Relaxed point defects in Sc2MoSi2 (P4/mbm)

Each is one defect in a periodic cell, named by the atoms that it adds and removes. Nearby atoms may have rearranged, and its site needn't be the most stable one. Unless it was free, the lattice is the bulk crystal's, which may come from another functional.

One Sc vacancy (Mo12Sc23Si24), relaxed in PBEsol:
59
Lattice="6.6521 6.6521 0 -6.6521 6.6521 0 0 0 11.3242" pbc="T T T"
Mo 0.014 0.018 0.042
Si 0.885 2.513 0.013
Mo -3.308 3.34 0.042
Si -0.813 4.211 0.013
Si -4.173 5.806 0.003
Si 4.156 7.482 0.033
Si 0.862 9.13 0.004
Si -0.848 10.84 0.004
Si 2.348 5.674 0.163
Sc -1.153 2.173 1.887
Sc -2.132 5.505 1.887
Sc 4.489 5.457 1.887
Sc -4.473 7.846 1.887
Sc 2.13 7.815 1.887
Sc -1.169 8.809 1.887
Sc 1.18 11.158 1.887
Si 2.348 5.674 3.612
Mo 0.014 0.018 3.733
Mo -3.308 3.34 3.733
Si 4.156 7.482 3.742
Si 0.885 2.513 3.761
Si -0.813 4.211 3.761
Si -4.173 5.806 3.772
Mo -0.008 6.667 3.819
Si -2.463 7.515 3.789
Si 0.862 9.13 3.771
Mo -3.311 9.97 3.819
Si -0.848 10.84 3.771
Sc -1.179 2.147 5.626
Sc 4.476 5.476 5.637
Sc 2.15 7.802 5.637
Sc 1.174 4.5 5.673
Sc -2.154 5.475 5.657
Sc -4.503 7.824 5.657
Sc -1.164 8.815 5.675
Sc 1.175 11.153 5.656
Si 0.844 2.465 7.549
Si -0.861 4.17 7.549
Si -4.183 5.795 7.549
Si 2.476 5.802 7.549
Mo -0.003 6.653 7.549
Mo 6.645 6.653 7.549
Si -2.474 7.504 7.549
Si 4.185 7.512 7.549
Si 0.871 9.122 7.549
Mo -3.325 9.975 7.549
Mo 3.327 9.971 7.549
Si -0.856 10.849 7.549
Sc 1.174 4.5 9.426
Sc -2.154 5.475 9.442
Sc -4.503 7.824 9.442
Sc -1.164 8.815 9.424
Sc 1.175 11.153 9.443
Sc -1.179 2.147 9.473
Sc 4.476 5.476 9.462
Sc 2.15 7.802 9.462
Mo -0.008 6.667 11.28
Si -2.463 7.515 11.31
Mo -3.311 9.97 11.28

One Mo vacancy (Mo11Sc24Si24), relaxed in PBEsol:
59
Lattice="6.6521 6.6521 0 -6.6521 6.6521 0 0 0 11.3242" pbc="T T T"
Si 0.87 2.57 0
Mo -3.326 3.326 0
Mo 3.326 3.326 0
Si -0.857 4.21 0
Si -4.082 5.782 0
Si 2.442 5.795 0
Mo 0 6.652 0
Si -2.442 7.509 0
Si 4.082 7.522 0
Si 0.857 9.094 0
Si -0.87 10.734 0
Sc -1.201 2.178 1.87
Sc 1.156 4.502 1.912
Sc -2.15 5.496 1.912
Sc 4.474 5.451 1.87
Sc 2.15 7.808 1.912
Sc -4.474 7.854 1.87
Sc -1.156 8.803 1.912
Sc 1.201 11.126 1.87
Mo -3.326 3.326 3.742
Mo 3.326 3.326 3.742
Si 0.838 2.446 3.77
Si -0.859 4.175 3.774
Si -4.206 5.814 3.77
Si 2.477 5.793 3.774
Mo 0 6.652 3.785
Si -2.477 7.511 3.774
Si 4.206 7.49 3.77
Si 0.859 9.129 3.774
Si -0.838 10.858 3.77
Mo 0 0 3.989
Sc -1.204 2.184 5.662
Sc 1.165 4.505 5.662
Sc 4.468 5.448 5.662
Sc -2.147 5.487 5.662
Sc 2.147 7.817 5.662
Sc -4.468 7.857 5.662
Sc -1.165 8.799 5.662
Sc 1.204 11.12 5.662
Mo 0 0 7.335
Si -0.859 4.175 7.55
Si 2.477 5.793 7.55
Mo 0 6.652 7.54
Si -2.477 7.511 7.55
Si 0.859 9.129 7.55
Si 0.838 2.446 7.554
Mo -3.326 3.326 7.583
Mo 3.326 3.326 7.583
Si -4.206 5.814 7.554
Si 4.206 7.49 7.554
Si -0.838 10.858 7.554
Sc 1.156 4.502 9.412
Sc -2.15 5.496 9.412
Sc 2.15 7.808 9.412
Sc -1.156 8.803 9.412
Sc -1.201 2.178 9.455
Sc 4.474 5.451 9.455
Sc -4.474 7.854 9.455
Sc 1.201 11.126 9.455

One Si vacancy (Mo12Sc24Si23), relaxed in PBEsol:
59
Lattice="6.6521 6.6521 0 -6.6521 6.6521 0 0 0 11.3242" pbc="T T T"
Si 0.843 2.468 0
Si -0.858 4.169 0
Si -4.177 5.801 0
Mo 6.622 6.639 0
Mo -0.07 6.655 0
Si -2.468 7.51 0
Si 4.2 7.526 0
Si 0.839 9.114 0
Mo -3.323 9.908 0
Mo 3.313 9.948 0
Si -0.864 10.817 0
Sc 1.191 4.517 1.844
Sc -1.172 2.154 1.895
Sc -2.149 5.483 1.886
Sc 4.503 5.481 1.889
Sc -4.496 7.829 1.886
Sc 2.155 7.829 1.889
Sc -1.174 8.804 1.892
Sc 1.167 11.145 1.887
Si 0.86 2.484 3.764
Mo -3.326 3.328 3.762
Mo 3.324 3.334 3.755
Si -0.842 4.186 3.764
Si -4.181 5.798 3.775
Si 2.472 5.798 3.76
Mo 0.008 6.65 3.755
Mo -6.651 6.652 3.762
Si -2.471 7.507 3.773
Si 4.181 7.507 3.771
Si 0.856 9.122 3.773
Si -0.856 10.834 3.773
Sc -1.165 2.161 5.662
Sc 1.18 4.506 5.662
Sc -2.149 5.477 5.662
Sc 4.498 5.48 5.662
Sc -4.501 7.829 5.662
Sc 2.154 7.824 5.662
Sc -1.171 8.807 5.662
Sc 1.171 11.15 5.662
Si -4.181 5.798 7.549
Si 0.86 2.484 7.56
Mo -3.326 3.328 7.562
Mo 3.324 3.334 7.569
Si -0.842 4.186 7.56
Si 2.472 5.798 7.565
Mo 0.008 6.65 7.569
Mo -6.651 6.652 7.562
Si -2.471 7.507 7.551
Si 4.181 7.507 7.553
Si 0.856 9.122 7.551
Si -0.856 10.834 7.551
Sc -1.172 2.154 9.429
Sc -2.149 5.483 9.438
Sc 4.503 5.481 9.435
Sc -4.496 7.829 9.438
Sc 2.155 7.829 9.435
Sc -1.174 8.804 9.433
Sc 1.167 11.145 9.437
Sc 1.191 4.517 9.48
